Relaxed structures: amorphous SiO2/HfO2 with an oxide layer of 75% V and 25% Ag

Each slab has the added oxide between SiO2 below and HfO2 above. Learned potentials melted, quenched and relaxed it. DFT then relaxed only its middle, for up to 12 steps.

A slab (Ag2Hf24O112Si24V6), relaxed in r2SCAN:
168
Lattice="10.5 0 0 0 10.5 0 0 0 30" pbc="T T F"
O 1.528 5.65 5.454
O 10.086 7.745 5.553
O 7.409 8.107 5.642
O 4.692 8.739 5.595
O 2.846 0.21 5.703
O 0.362 1.265 5.729
O 2.357 2.89 5.655
O 3.949 4.829 6.079
Si 0.961 7.053 6.135
O 2.122 8.178 6.074
O 8.904 10.155 6.123
Si 1.901 1.433 6.217
Si 2.369 4.428 6.209
Si 8.849 8.543 6.274
Si 3.306 9.261 6.301
O 8.444 2.309 6.355
O 6.804 4.389 6.367
Si 5.981 8.136 6.405
Si 9.491 1.085 6.575
Si 5.364 5.053 6.849
O 5.612 6.641 6.888
Si 8.04 3.655 7.178
O 9.398 4.539 7.43
O 1.598 4.3 7.664
O 0.579 6.617 7.653
O 6.166 9.104 7.713
O 1.927 1.31 7.85
O 8.875 8.168 7.849
O 3.611 9.394 7.901
O 9.86 1.13 8.162
Si 0.256 5.11 8.168
O 5.057 4.369 8.279
O 7.438 3.297 8.655
Si 4.966 9.235 8.792
Si 0.757 1.27 8.966
Si 6.095 3.954 9.429
Si 9.378 8.194 9.439
O 5.15 0.173 9.456
O 0.452 5.156 9.722
O 0.49 8.428 9.702
O 0.545 2.629 9.833
O 5.037 7.912 9.771
O 1.051 0.301 10.18
O 8.602 9.437 10.152
O 5.405 2.777 10.283
O 6.098 5.364 10.272
O 9.102 6.846 10.347
Si 5.551 1.212 10.611
Si 0.593 3.9 10.76
Si 5.088 6.584 10.763
Si 1.203 9.351 10.836
O 7.11 1.005 10.931
O 3.538 6.12 11.007
O 2.794 9.285 11.194
Si 7.929 10.211 11.41
O 1.958 4.109 11.599
O 9.8 4.375 11.637
Si 9.852 6.04 11.589
O 4.527 0.841 11.798
O 0.939 6.476 11.859
Si 2.361 5.652 12.035
O 5.698 6.968 12.201
O 6.924 9.22 12.158
O 0.483 9.229 12.284
Si 3.614 10.119 12.339
O 9.006 0.315 12.456
O 8.999 6.403 12.933
Si 5.927 8.314 13.054
O 4.5 9.085 13.168
O 2.597 0.382 13.371
Si 10.053 9.996 13.364
O 2.871 5.734 13.572
O 9.237 8.841 14.212
O 2.532 3.165 14.293
O 0.232 0.35 14.515
V 9.539 7.077 14.47
O 6.478 8.077 14.518
V 2.991 1.556 14.621
O 4.711 1.532 14.711
O 0.586 6.802 14.793
V 3.046 4.732 15.074
O 7.211 0.25 15.198
O 4.584 4.578 15.5
V 6.188 1.466 15.723
O 7.09 2.999 15.75
O 8.607 6.983 15.878
Hf 7.647 8.828 15.938
O 2.318 1.226 16.088
Hf 0.417 0.312 16.5
O 2.195 4.919 16.534
O 9.637 1.97 16.556
V 8.528 3.2 16.802
Ag 1.596 7.174 16.846
O 9.308 4.65 16.866
O 9.312 9.66 17.063
O 5.729 1.071 17.223
O 1.684 9.383 17.179
O 6.467 8.846 17.432
Ag 5.547 4.282 17.74
O 3.64 2.931 18.428
O 7.939 3.223 18.435
O 0.486 0.743 18.647
O 3.903 5.759 18.649
O 0.594 5.98 18.729
O 0.506 3.463 18.779
Hf 2.375 4.39 18.828
O 4 0.141 18.949
O 7.578 0.615 18.917
O 7.667 6.122 18.938
Hf 5.886 9.959 18.965
Hf 9.424 4.747 19.099
Hf 2.123 9.845 19.096
Hf 9.254 9.975 19.128
O 0.315 8.854 19.709
O 5.712 8.127 19.926
O 2.691 8.156 19.97
O 8.127 8.534 19.994
Hf 4.037 1.957 20.175
O 5.761 3.046 20.203
Hf 0.54 2.102 20.328
Hf 7.466 2.105 20.338
Hf 4.167 6.798 20.259
V 7.311 7.027 20.29
Hf 0.79 7.067 20.361
O 2.342 3.143 20.532
O 9.238 3.28 20.562
O 2.172 0.621 20.734
O 9.407 6.058 20.745
O 5.851 0.566 20.783
O 9.402 0.68 20.774
O 2.349 5.747 20.771
O 5.951 5.885 20.843
O 0.584 1.789 22.429
O 4.084 1.787 22.431
O 7.587 1.79 22.43
O 0.587 7.037 22.428
O 4.085 7.038 22.426
O 7.585 7.04 22.428
O 0.589 4.511 22.625
O 4.087 4.511 22.625
O 7.587 4.512 22.624
O 0.591 9.762 22.626
O 4.088 9.761 22.626
O 7.587 9.763 22.625
Hf 2.34 0.376 22.916
Hf 5.838 0.377 22.915
Hf 9.339 0.376 22.913
Hf 2.338 5.626 22.913
Hf 5.837 5.626 22.912
Hf 9.338 5.626 22.911
Hf 0.588 3.039 24.014
Hf 4.088 3.041 24.015
Hf 7.588 3.041 24.014
Hf 0.589 8.289 24.013
Hf 4.087 8.288 24.013
Hf 7.586 8.29 24.012
O 2.335 1.748 24.385
O 5.837 1.748 24.385
O 9.338 1.744 24.386
O 2.338 4.189 24.442
O 5.838 4.188 24.44
O 9.338 4.185 24.436
O 2.34 6.997 24.382
O 5.836 6.997 24.383
O 9.336 6.994 24.383
O 2.338 9.438 24.445
O 5.837 9.437 24.441
O 9.338 9.434 24.436

A slab (Ag2Hf24O112Si24V6), relaxed in r2SCAN:
168
Lattice="10.5 0 0 0 10.5 0 0 0 30" pbc="T T F"
O 2.196 9.582 5.313
O 3.457 1.497 5.453
O 4.907 9.695 5.472
O 2.229 6.995 5.598
O 3.56 4.339 5.696
O 10.252 8.343 5.829
Si 3.481 10.419 5.884
Si 1.383 8.343 6.032
O 7.583 8.795 6.083
Si 3.714 2.834 6.383
Si 2.72 5.62 6.362
Si 6.082 9.27 6.548
O 10.402 2.577 6.593
O 9.355 0.16 6.669
O 1.267 4.969 6.683
Si 9.071 9.065 6.74
O 5.261 2.635 6.903
O 6.335 0.138 7.364
Si 9.438 1.567 7.449
Si 0.986 3.529 7.357
O 5.471 8.047 7.412
O 2.467 2.821 7.479
O 3.37 10.364 7.524
O 7.912 2.169 7.602
O 3.667 6.087 7.609
O 1.453 8.596 7.638
Si 6.341 1.71 7.719
O 9.073 8.654 8.328
Si 4.519 7.212 8.421
Si 2.511 9.425 8.542
O 0.241 3.894 8.73
O 10.253 1.353 8.843
O 9.43 6.233 9.069
O 3.45 8.221 9.132
O 5.773 1.708 9.256
O 5.558 6.623 9.517
Si 9.932 4.838 9.732
Si 9.265 7.742 9.659
O 1.642 10.239 9.673
Si 0.363 0.651 10.146
O 7.819 7.951 10.374
O 8.635 4.183 10.494
O 4.381 10.149 10.526
Si 5.552 0.801 10.585
O 0.039 7.913 10.724
O 9.596 10.307 10.732
Si 6.45 7.154 10.779
O 6.943 10.471 10.82
O 0.56 5.115 10.851
O 0.77 1.732 11.294
O 4.589 4.39 11.41
O 2.721 7.969 11.424
Si 8.303 0.227 11.605
Si 4.063 8.913 11.585
O 7.077 5.987 11.671
O 5.418 8.036 11.668
O 5.232 1.717 11.855
Si 7.968 4.676 11.916
Si 1.172 7.929 11.923
O 8.391 1.806 12.096
Si 0.429 5.105 12.442
V 5.205 3.397 12.489
O 6.973 3.779 12.796
O 9.32 5.01 12.845
Si 0.962 2.145 12.868
O 0.957 6.588 12.877
O 1.113 9.29 12.856
O 1.155 3.764 13.014
O 3.776 9.648 13.011
O 8.461 10.224 13.182
O 2.183 1.223 13.402
Si 8.701 1.306 13.641
Si 2.343 10.117 13.58
O 10.234 1.753 13.883
O 4.287 3.48 13.884
O 7.775 1.692 14.914
O 8.438 7.79 14.941
Ag 9.163 5.726 15.095
O 2.357 9.762 15.165
Ag 4.963 2.584 15.608
O 10.258 9.547 16.212
V 8.716 8.661 16.28
O 10.152 4.377 16.486
O 7.46 9.935 16.525
V 7.409 1.182 16.599
O 4.193 4.687 16.599
V 1.454 9.738 16.659
O 5.922 1.718 17.29
O 1.73 0.656 17.486
O 8.658 1.758 17.505
O 8.751 7.569 17.549
O 1.917 8.429 17.567
O 1.789 5.753 17.736
O 1.988 3.34 17.847
V 0.469 4.496 17.867
V 3.312 4.628 17.911
O 10.098 5.535 18.995
O 4.136 3.552 19.149
O 3.805 5.99 19.13
O 0.022 3.151 19.267
O 7.128 0.628 19.369
O 10.474 0.581 19.353
O 3.638 0.946 19.403
Hf 1.702 1.67 19.372
O 7.032 5.915 19.387
Hf 2.025 7.344 19.409
O 7.041 8.402 19.433
O 3.764 8.476 19.446
O 7.163 3.15 19.486
O 0.115 8.138 19.525
Hf 5.475 1.86 19.613
Hf 8.739 7.126 19.612
Hf 8.796 1.789 19.694
Hf 5.431 7.165 19.82
O 1.802 5.633 20.673
Hf 0.063 4.486 20.9
Hf 3.621 4.51 20.925
Hf 7.109 4.535 20.9
Hf 0.079 9.681 20.883
Hf 7.116 9.777 20.918
Hf 3.618 9.893 20.898
O 1.805 0.359 20.997
O 5.387 0.425 21.131
O 8.891 5.66 21.143
O 8.852 0.378 21.202
O 1.938 3.115 21.178
O 5.302 5.679 21.218
O 5.314 3.11 21.338
O 8.94 3.102 21.348
O 1.945 8.356 21.285
O 8.816 8.355 21.321
O 5.395 8.39 21.41
O 0.125 4.255 23.015
O 3.624 4.254 23.016
O 7.127 4.256 23.015
O 0.125 9.503 22.997
O 3.622 9.502 22.996
O 7.124 9.503 22.999
O 0.127 1.732 23.206
O 3.629 1.73 23.205
O 7.128 1.732 23.207
O 0.125 6.977 23.198
O 3.626 6.978 23.2
O 7.126 6.977 23.198
Hf 1.878 2.846 23.501
Hf 5.377 2.846 23.502
Hf 8.877 2.848 23.501
Hf 1.876 8.095 23.481
Hf 5.377 8.094 23.481
Hf 8.877 8.093 23.482
Hf 0.127 0.257 24.584
Hf 3.627 0.256 24.584
Hf 7.128 0.257 24.586
Hf 0.126 5.513 24.594
Hf 3.626 5.514 24.595
Hf 7.126 5.514 24.596
O 1.877 9.469 24.95
O 5.375 9.468 24.948
O 8.879 9.467 24.949
O 1.878 1.407 25.021
O 5.379 1.407 25.023
O 8.877 1.406 25.023
O 1.874 4.222 24.97
O 5.376 4.222 24.97
O 8.875 4.222 24.97
O 1.875 6.663 25.015
O 5.376 6.664 25.017
O 8.876 6.663 25.016

A slab (Ag2Hf24O112Si24V6), relaxed in r2SCAN:
168
Lattice="10.5 0 0 0 10.5 0 0 0 30" pbc="T T F"
O 2.8 1.732 5.497
O 3.78 4.45 5.59
O 2.109 9.531 5.729
O 5.702 6.305 5.845
O 2.849 6.98 5.922
Si 4.111 5.93 6.241
Si 3.501 2.99 6.279
O 8.087 7.658 6.315
Si 2.239 0.499 6.427
O 0.204 7.961 6.627
Si 1.842 8.138 6.571
O 8.111 5.045 6.718
Si 7.133 6.383 6.717
O 4.866 2.257 6.769
O 9.102 10.183 6.832
O 0.777 1.049 6.854
O 8.94 2.442 7.142
Si 9.228 8.556 7.085
Si 9.775 1.052 7.442
O 2.535 3.349 7.544
O 3.264 0.193 7.709
Si 8.142 3.76 7.743
O 4.159 5.885 7.865
O 6.579 3.515 8.021
O 2.259 8.384 8.14
Si 5.511 2.351 8.243
O 6.653 6.576 8.259
O 4.837 8.443 8.273
Si 3.508 9.333 8.603
Si 5.133 6.892 8.708
O 8.918 8.432 8.675
O 6.283 1.079 8.889
O 9.939 0.973 9.061
Si 2.794 3.078 9.113
O 4.367 2.756 9.312
O 8.663 4.085 9.254
O 1.845 1.836 9.531
O 2.273 4.358 9.979
Si 0.423 1.569 10.232
Si 8.8 8.695 10.243
O 3.635 9.789 10.156
Si 6.87 0.567 10.308
O 4.851 6.712 10.258
O 7.421 9.553 10.33
O 7.952 1.703 10.634
Si 8.653 3.162 10.614
O 10.237 2.93 10.743
O 8.916 7.205 10.883
O 9.879 9.591 11.05
O 5.685 0.527 11.389
Si 4.15 0.064 11.489
Si 1.928 4.814 11.508
O 3.396 1.469 11.735
O 0.553 5.697 11.683
O 0.865 0.998 11.751
Si 4.753 6.191 11.776
O 8.069 3.775 11.96
O 6.01 5.21 12.026
O 3.272 5.583 12.018
O 1.813 8.979 11.988
Si 9.76 6.609 12.147
O 1.8 3.475 12.413
Si 2.06 1.9 12.518
V 0.41 9.409 12.55
O 5.021 7.399 12.794
Si 7.37 4.906 12.857
O 4.032 9.746 12.896
O 10.245 7.861 13.047
O 8.601 5.935 13.053
Si 4.179 8.366 13.77
O 2.239 1.521 14.054
O 2.766 7.58 14.101
O 0.456 10.224 14.159
Ag 4.957 0.906 14.354
O 4.753 3.085 14.379
O 6.906 4.604 14.387
Si 1.56 0.47 15.116
O 6.983 0.691 15.093
O 4.952 8.671 15.137
O 1.315 5.366 15.221
V 5.41 4.229 15.282
O 4.087 5.406 15.285
V 2.603 6.348 15.362
O 2.666 9.954 15.677
O 7.741 8.816 16.027
O 1.094 1.353 16.37
Ag 0.466 3.666 16.397
V 7.502 0.055 16.515
O 6.117 6.334 16.663
V 7.554 7.232 16.725
O 8.873 0.939 16.789
O 5.754 3.452 16.831
O 8.947 6.321 16.791
O 2.553 7.126 16.896
Hf 4.136 9.336 16.879
O 5.531 0.416 17.162
O 3.558 2.161 17.359
V 5.148 2.082 17.81
Hf 1.728 1.212 18.324
O 7.444 7.625 18.43
O 4.54 8.088 18.372
O 3.189 10.247 18.444
O 0.027 2.468 18.461
O 7.58 10.124 18.491
O 0.399 5.093 18.628
O 0.324 7.616 18.642
O 7.286 2.304 18.736
O 3.82 5.326 18.737
O 0.263 10.398 18.732
O 7.409 5.178 18.832
Hf 1.981 6.409 18.818
Hf 5.66 6.319 18.932
Hf 8.962 1.117 18.969
Hf 9.204 6.358 18.99
O 4.917 2.439 19.477
O 2.162 2.608 19.813
Hf 0.322 3.649 20.13
Hf 7.441 3.693 20.153
Hf 3.707 3.909 20.222
O 2.297 7.789 20.183
Hf 0.378 9.004 20.168
Hf 7.296 9.003 20.175
Hf 3.855 9.191 20.152
O 5.778 7.585 20.442
O 9.046 7.794 20.396
O 9.121 2.524 20.517
O 5.586 4.826 20.595
O 9.181 5.025 20.599
O 2.015 5.067 20.628
O 5.583 10.203 20.632
O 9.041 10.313 20.647
O 2.085 10.265 20.704
O 0.338 3.861 22.301
O 3.839 3.86 22.297
O 7.339 3.859 22.299
O 0.337 9.111 22.297
O 3.839 9.109 22.298
O 7.338 9.11 22.299
O 0.339 1.137 22.495
O 3.839 1.136 22.494
O 7.339 1.137 22.496
O 0.34 6.389 22.492
O 3.839 6.387 22.496
O 7.34 6.386 22.495
Hf 2.088 0.024 22.78
Hf 5.589 0.024 22.782
Hf 9.088 0.025 22.782
Hf 2.088 5.275 22.783
Hf 5.589 5.274 22.783
Hf 9.089 5.274 22.783
Hf 0.339 2.61 23.883
Hf 3.839 2.61 23.881
Hf 7.339 2.611 23.883
Hf 0.339 7.859 23.881
Hf 3.839 7.86 23.883
Hf 7.34 7.859 23.882
O 2.088 1.464 24.306
O 5.589 1.464 24.307
O 9.089 1.466 24.308
O 2.092 3.905 24.255
O 5.585 3.905 24.256
O 9.086 3.906 24.257
O 2.088 6.714 24.308
O 5.59 6.714 24.307
O 9.091 6.714 24.308
O 2.087 9.155 24.253
O 5.588 9.154 24.256
O 9.088 9.155 24.255

A slab (Ag2Hf24O112Si24V6), relaxed in r2SCAN:
168
Lattice="10.5 0 0 0 10.5 0 0 0 30" pbc="T T F"
O 2.996 5.014 5.228
O 5.366 3.873 5.629
O 5.246 6.572 5.569
Si 4.455 5.193 5.931
O 0.257 4.085 6.193
O 7.318 8.254 6.164
Si 1.819 4.564 6.296
O 7.016 1.911 6.368
O 10.146 8.079 6.518
O 3.101 0.407 6.749
Si 5.887 7.631 6.654
O 2.465 3.141 6.817
Si 5.922 2.995 6.889
O 4.772 8.794 6.907
O 1.563 6.036 6.959
Si 8.675 8.676 7.001
O 8.685 10.321 7.05
O 2.119 8.527 7.335
Si 8.118 1.306 7.402
Si 0.922 7.451 7.398
Si 3.167 1.871 7.497
O 9.255 2.443 7.513
Si 3.418 9.474 7.482
O 4.739 2.2 7.645
Si 10.026 3.853 7.646
O 4.248 5.209 7.589
O 6.521 4.073 7.98
O 9.201 5.213 8.046
O 6.17 6.789 8.027
O 8.483 7.932 8.427
Si 5.619 5.339 8.499
O 7.323 1.287 8.816
O 0.644 3.569 8.8
Si 9.276 6.598 8.945
O 0.328 7.123 8.892
O 2.486 1.594 8.953
O 3.622 9.763 9.085
O 9.396 0.085 9.714
Si 1.48 2.589 9.766
O 5.419 5.28 10.069
Si 7.963 0.73 10.205
O 8.864 6.179 10.424
O 1.37 9.786 10.512
Si 3.007 9.91 10.582
O 0.475 1.748 10.679
Si 0.085 0.193 10.814
O 2.371 3.29 10.957
O 8.059 2.002 11.194
O 7.401 10.043 11.184
O 3.36 0.836 11.34
O 3.578 8.72 11.513
Si 5.846 5.273 11.624
Si 8.412 6.606 11.916
O 6.623 3.927 12.023
O 6.81 6.519 11.974
Si 2.848 2.158 12.131
O 9.856 10.42 12.241
Ag 0.971 4.674 12.324
O 8.873 8.085 12.272
Si 8.432 9.618 12.414
O 4.524 5.402 12.496
Si 7.463 2.659 12.55
O 9.187 5.6 12.905
O 3.994 2.919 12.958
O 1.654 1.856 13.171
V 3.809 8.931 13.303
O 6.565 1.691 13.458
O 8.702 3.137 13.463
Si 3.982 4.406 13.635
O 5.153 10.033 13.552
O 7.764 9.924 13.833
O 2.437 9.704 13.938
O 2.541 4.928 14.07
O 4.071 7.559 14.058
Si 6.416 0.263 14.228
Si 9.093 4.537 14.163
O 0.107 4.437 14.675
Hf 1.474 0.797 14.838
O 4.949 4.273 14.951
O 0.071 9.863 15.153
O 8.104 5.016 15.31
O 1.246 7.23 15.394
O 6.218 0.336 15.82
Hf 1.47 5.273 15.798
O 8.939 7.666 15.773
O 3.198 0.848 15.932
V 0.011 8.333 15.911
O 0.709 2.021 16.21
O 2.825 3.705 16.518
V 4.448 4.039 16.621
O 4.019 8.788 16.681
O 3.91 5.93 16.781
O 8.42 1.795 16.921
Hf 8.168 6.178 16.917
O 6.405 7.298 16.946
O 5.352 2.68 17.059
O 10.443 5.562 17.154
V 4.753 7.333 17.323
V 3.695 10.429 17.272
Hf 6.773 0.999 17.608
O 6.616 4.845 17.628
O 0.174 8.636 17.557
Hf 10.072 2.139 17.76
O 2.444 10.345 18.302
O 7.564 9.895 18.448
O 4.843 0.457 18.532
O 10.181 0.446 18.828
O 9.393 3.776 18.785
O 8.772 6.983 18.758
O 4.34 4.023 18.903
V 6.068 3.954 18.965
O 4.484 7.382 18.979
Hf 9.207 9.009 18.96
Hf 0.126 5.593 19.222
O 6.996 2.477 19.267
O 1.528 4.221 19.411
O 1.389 7.015 19.669
Hf 3.562 0.323 20.341
O 1.968 1.718 20.321
O 6.701 4.792 20.289
Hf 3.041 3.697 20.521
Hf 8.478 3.586 20.569
Ag 7.185 7.102 20.638
Hf 3.053 7.497 20.561
O 1.937 9.501 20.63
Hf 0.494 0.397 20.683
O 9.544 5.274 20.947
O 9.659 9.252 20.865
O 4.346 2.096 21.009
O 3.749 5.592 21.031
O 4.379 9.089 21.02
O 9.643 2.041 21.058
O 2.971 0.327 22.673
O 8.222 0.328 22.662
O 2.972 3.806 22.671
O 8.223 3.805 22.663
O 2.984 7.316 22.668
O 8.235 7.316 22.658
O 0.252 0.318 22.868
O 5.5 0.318 22.867
O 0.252 3.811 22.869
O 5.501 3.811 22.867
O 0.262 7.314 22.859
O 5.511 7.315 22.855
Hf 4.396 5.564 23.149
Hf 9.648 5.562 23.145
Hf 9.648 9.065 23.143
Hf 4.383 2.065 23.159
Hf 9.635 2.064 23.152
Hf 4.395 9.066 23.151
Hf 6.985 7.314 24.243
Hf 1.725 0.316 24.259
Hf 6.979 0.317 24.251
Hf 1.727 3.811 24.258
Hf 6.979 3.811 24.251
Hf 1.733 7.313 24.252
O 3.021 2.067 24.64
O 8.272 2.066 24.631
O 3.03 5.563 24.622
O 8.28 5.563 24.614
O 3.029 9.067 24.623
O 8.28 9.068 24.612
O 0.578 2.064 24.681
O 5.83 2.066 24.68
O 0.589 5.567 24.676
O 5.84 5.569 24.672
O 0.588 9.061 24.675
O 5.841 9.062 24.673

A slab (Ag2Hf24O112Si24V6), relaxed in r2SCAN:
168
Lattice="10.5 0 0 0 10.5 0 0 0 30" pbc="T T F"
O 10.183 8.895 5.396
O 0.717 1.18 5.619
O 10.373 3.712 5.745
O 9.416 6.224 5.667
O 7.665 4.291 6.016
O 4.187 0.811 6.114
Si 0.645 10.102 6.091
O 5.076 3.48 6.159
Si 9.2 7.764 6.162
O 7.568 8.087 6.215
O 2.205 9.547 6.247
O 2.51 2.918 6.296
Si 9.216 4.729 6.321
Si 0.905 2.618 6.422
O 4.89 8.663 6.569
Si 3.995 2.358 6.688
O 5.842 6.102 6.726
Si 6.223 4.49 6.764
Si 3.746 9.859 6.787
Si 6.169 7.696 7.024
O 10.27 10.38 7.424
O 9.73 7.758 7.697
O 0.59 2.769 8.042
O 9.373 4.705 7.951
O 4.166 2.169 8.308
O 6.368 3.982 8.292
Si 9.988 9.17 8.438
O 3.679 10.112 8.407
O 6.127 0.39 8.589
O 6.428 7.874 8.648
Si 10.389 3.931 8.963
Si 4.596 0.791 9.07
O 0.977 9.071 9.058
O 8.571 9.499 9.115
O 0.943 5.107 9.385
Si 7.432 0.049 9.634
Si 5.936 4.144 9.812
O 8.285 1.342 10.107
O 4.367 3.814 10.122
O 6.245 5.655 10.081
Si 6.572 7.204 10.125
O 9.598 3.488 10.249
O 4.411 0.802 10.665
O 2.007 7.327 10.668
O 8.084 7.259 10.691
Si 1.282 8.826 10.662
O 6.861 3.295 10.817
Si 1.199 5.906 10.769
Si 8.368 2.725 10.946
O 6.846 9.944 11.034
O 5.3 7.585 11.129
O 2.173 10.104 11.22
Si 3.549 3.936 11.496
O 2.131 4.763 11.534
O 10.373 8.632 11.471
O 10.357 6.181 11.621
Si 3.251 0.71 11.805
Si 9.173 7.456 11.918
O 3.09 2.417 12.047
O 0.249 1.132 12.289
O 4.506 5.011 12.299
Si 4.838 6.625 12.365
O 8.803 2.856 12.505
Si 7.347 9.851 12.59
O 8.29 8.601 12.802
O 8.184 0.608 13.139
O 3.575 7.328 13.137
O 3.643 0.11 13.262
O 8.73 6.391 13.291
V 9.668 1.523 13.362
O 6.038 6.747 13.419
O 6.069 9.852 13.57
Ag 1.721 4.049 13.685
Ag 0.459 6.653 14.088
Si 7.378 6.346 14.169
Si 4.728 10.15 14.395
O 7.16 4.734 14.535
O 0.015 2.762 14.568
O 10.213 0.106 14.725
O 3.204 5.326 14.913
V 3.475 7.053 14.899
O 2.046 7.65 15.347
O 4.574 8.749 15.297
O 4.75 0.821 15.514
O 7.3 7.154 15.604
O 9.888 5.258 15.726
O 7.764 2.387 16.021
V 0.154 3.75 15.981
V 6.92 3.855 15.994
O 9.822 8.046 16.053
V 10.126 9.742 16.15
O 5.244 3.476 16.336
O 1.789 3.876 16.387
O 4.617 6.481 16.426
Hf 3.545 4.688 16.971
Hf 5.778 7.963 16.956
O 8.766 10.379 17.019
Hf 8.876 6.543 17.055
O 1.061 9.995 17.062
O 7.527 4.829 17.205
O 9.95 3.052 17.317
Hf 4.797 1.5 17.362
Hf 8.581 1.692 17.844
O 5.337 9.9 17.837
O 3.683 3.019 18.176
O 7.402 7.446 18.227
O 6.563 1.673 18.391
O 2.98 5.759 18.482
O 10.091 6.17 18.48
O 3.346 0.669 18.684
O 4.926 7.648 18.809
O 10.322 1.045 18.852
Hf 1.392 10.194 19.066
V 4.725 9.677 19.508
O 8.537 3.055 19.592
O 0.274 8.735 19.686
O 3.103 8.915 19.824
Hf 3.324 6.829 20.05
Hf 3.269 2.324 20.189
O 1.515 3.307 20.203
Hf 10.292 6.962 20.248
Hf 6.622 7.195 20.197
O 6.153 9.12 20.326
Hf 6.821 2.216 20.383
Hf 10.34 2.293 20.398
O 5.058 3.171 20.481
O 4.865 0.622 20.655
O 1.519 0.819 20.777
O 5.047 6.084 20.789
O 1.526 6.194 20.796
O 8.392 6.342 20.754
O 8.384 0.93 20.872
O 3.228 2.038 22.438
O 6.727 2.035 22.438
O 10.233 2.04 22.439
O 3.226 7.287 22.436
O 6.731 7.284 22.434
O 10.238 7.289 22.437
O 3.224 4.76 22.634
O 6.727 4.757 22.631
O 10.228 4.76 22.631
O 3.229 10.01 22.637
O 6.728 10.007 22.631
O 10.23 10.01 22.636
Hf 1.479 0.625 22.924
Hf 4.977 0.624 22.923
Hf 8.477 0.622 22.923
Hf 1.477 5.877 22.92
Hf 4.975 5.872 22.916
Hf 8.476 5.872 22.919
Hf 3.224 3.287 24.023
Hf 6.724 3.286 24.023
Hf 10.227 3.289 24.023
Hf 3.228 8.536 24.023
Hf 6.728 8.534 24.021
Hf 10.231 8.538 24.025
O 1.478 1.995 24.396
O 4.976 1.99 24.396
O 8.473 1.991 24.394
O 1.474 4.438 24.449
O 4.976 4.432 24.444
O 8.476 4.433 24.445
O 1.478 7.243 24.397
O 4.979 7.239 24.39
O 8.478 7.241 24.39
O 4.98 9.68 24.448
O 8.476 9.682 24.449
O 1.48 9.686 24.453
